Relaxed surfaces of ScNbGe (P4/nmm)

Miller indices refer to the conventional cell with roughly a = 3.9 Å, c = 7.5 Å. A slab's termination, or an adsorbate's site, needn't be the most stable one. Unless it was free, the lattice is the bulk crystal's, which may come from another functional.

A (001) slab (4 Ge, 4 Nb and 4 Sc atoms, net moment 1.3 μB), relaxed in r2SCAN:
12
Lattice="3.9101 0 0 0 3.9101 0 0 0 27.6425" pbc="T T F"
Sc 0.978 0.978 7.604
Ge 2.933 2.933 8.084
Nb 2.933 0.978 10.075
Nb 0.978 2.933 10.075
Ge 0.978 0.978 12.041
Sc 2.933 2.933 12.758
Sc 0.978 0.978 14.885
Ge 2.933 2.933 15.601
Nb 2.933 0.978 17.567
Nb 0.978 2.933 17.567
Ge 0.978 0.978 19.559
Sc 2.933 2.933 20.038
